Relaxed surfaces of BaPbO3 (Imma)

Miller indices refer to the conventional cell with roughly a = 6.0 Å, b = 8.5 Å, c = 6.1 Å. A slab's termination, or an adsorbate's site, needn't be the most stable one. Unless it was free, the lattice is the bulk crystal's, which may come from another functional.

A (010) slab (12 Ba, 36 O and 12 Pb atoms), relaxed in r2SCAN+rVV10 with the first 28 atoms held:
60
Lattice="6.0198 0 0 0 12.1961 0 0 0 28.5482" pbc="T T F"
O 1.505 1.525 12.149
O 4.515 1.525 12.149
O 1.505 7.623 12.149
O 4.515 7.623 12.149
Pb 0 0 12.455
Pb 3.01 3.049 12.455
Pb 0 6.098 12.455
Pb 3.01 9.147 12.455
O 1.505 4.574 12.761
O 4.515 4.574 12.761
O 1.505 10.672 12.761
O 4.515 10.672 12.761
O 0 0.395 14.58
O 3.01 2.654 14.58
Ba 0 3.076 14.58
Ba 3.01 6.071 14.58
O 0 6.493 14.58
O 3.01 8.752 14.58
Ba 0 9.174 14.58
Ba 3.01 12.169 14.58
O 1.505 4.574 16.399
O 4.515 4.574 16.399
O 1.505 10.672 16.399
O 4.515 10.672 16.399
Pb 0 0 16.704
Pb 3.01 3.049 16.704
Pb 0 6.098 16.704
Pb 3.01 9.147 16.704
O 2.399 4.912 7.873
O 3.621 11.01 7.873
Pb 5.882 0.096 8.032
Pb 0.138 6.194 8.032
Pb 2.905 3.012 8.279
Pb 3.115 9.11 8.279
O 4.594 1.842 8.435
O 1.426 7.94 8.435
O 1.463 1.599 8.661
O 4.557 7.697 8.661
Ba 3.006 0.052 10.335
O 0.067 5.735 10.253
Ba 3.014 6.15 10.335
O 5.952 11.833 10.253
O 3.109 3.49 10.37
O 2.91 9.588 10.37
Ba 6.005 3.033 10.452
Ba 0.014 9.131 10.452
O 1.504 1.487 16.96
O 4.516 7.586 16.96
O 4.52 1.484 17.077
O 1.5 7.582 17.077
Ba 0.063 3.012 18.716
Ba 5.956 9.11 18.716
O 2.968 3.388 18.781
Ba 3.113 6.054 18.753
O 3.052 9.486 18.781
Ba 2.907 12.152 18.753
O 5.966 5.672 18.949
O 0.053 11.77 18.949
O 0.512 0.673 19.772
O 5.508 6.771 19.772

A (010) slab (6 Ba, 18 O and 6 Pb atoms), relaxed in r2SCAN+rVV10 with the first 10 atoms held:
30
Lattice="6.0198 0 0 0 6.098 0 0 0 26.7291" pbc="T T F"
O 1.505 1.525 12.149
O 4.515 1.525 12.149
Pb 0 0 12.455
Pb 3.01 3.049 12.455
O 1.505 4.574 12.761
O 4.515 4.574 12.761
O 0 0.395 14.58
O 3.01 2.654 14.58
Ba 0 3.076 14.58
Ba 3.01 6.071 14.58
Pb 3.01 3.062 8.199
O 1.505 4.574 8.191
O 4.515 4.574 8.191
Pb 0 6.085 8.199
O 1.505 1.525 8.461
O 4.515 1.525 8.461
Ba 0 3.052 10.266
O 3.01 3.353 10.33
O 0 5.794 10.33
Ba 3.01 6.095 10.266
O 1.505 4.574 16.452
O 4.515 4.574 16.452
Pb 0 0.011 16.715
Pb 3.01 3.038 16.715
O 1.505 1.525 16.974
O 4.515 1.525 16.974
Ba 0 3.152 18.599
Ba 3.01 5.995 18.599
O 3.01 3.37 18.817
O 0 5.778 18.817

A (101) slab (12 Ba, 36 O and 12 Pb atoms), relaxed in r2SCAN+rVV10 with the first 30 atoms held:
60
Lattice="6.0344 0 0 -0.099 12.0683 0 0 0 28.6521" pbc="T T F"
O 4.367 4.646 12.184
O 4.318 10.68 12.184
O 4.807 1.648 12.462
Pb 3.071 2.939 12.462
O 1.335 4.231 12.462
Pb 0.029 5.956 12.462
O 4.758 7.682 12.462
Pb 3.021 8.973 12.462
O 1.285 10.265 12.462
Pb -0.02 11.99 12.462
O 1.775 1.232 12.74
O 1.725 7.267 12.74
Ba 0.06 2.933 14.585
O 3.306 3.137 14.604
O 5.868 5.72 14.604
Ba 3.079 5.923 14.623
Ba 0.01 8.967 14.585
O 3.256 9.171 14.604
O 5.818 11.754 14.604
Ba 3.03 11.958 14.623
O 1.414 1.59 16.468
O 1.365 7.624 16.468
O 4.416 1.175 16.746
Pb 3.11 2.9 16.746
O 1.805 4.626 16.746
Pb 0.068 5.917 16.746
O 4.366 7.209 16.746
Pb 3.061 8.934 16.746
O 1.755 10.66 16.746
Pb 0.019 11.951 16.746
O 1.17 7.902 7.948
Pb 3.133 3.083 8.031
O 4.856 1.406 8.071
O 1.757 10.908 8.099
Pb 0 6.064 8.225
Pb 2.936 8.978 8.218
Pb -0.08 11.845 8.203
O 1.533 4.659 8.276
O 4.362 7.373 8.337
O 4.622 4.509 8.589
O 4.49 10.366 8.592
O 0.324 0.148 10.305
O 2.887 2.714 10.256
Ba 0.024 3.017 10.309
Ba 2.997 5.966 10.307
O 2.723 8.806 10.336
Ba 3.002 12.055 10.345
O 0.246 6.218 10.36
Ba -0.041 8.942 10.378
O 4.817 4.198 16.979
O 4.755 10.204 17.011
Ba 0.202 2.79 18.676
Ba 3.099 5.768 18.71
O 0.297 0.108 18.847
Ba 0 8.832 18.801
Ba 3.03 11.986 18.752
O 2.922 2.837 18.877
O 0.204 6.087 18.864
O 2.831 8.625 18.99
O 3.618 9.528 19.808
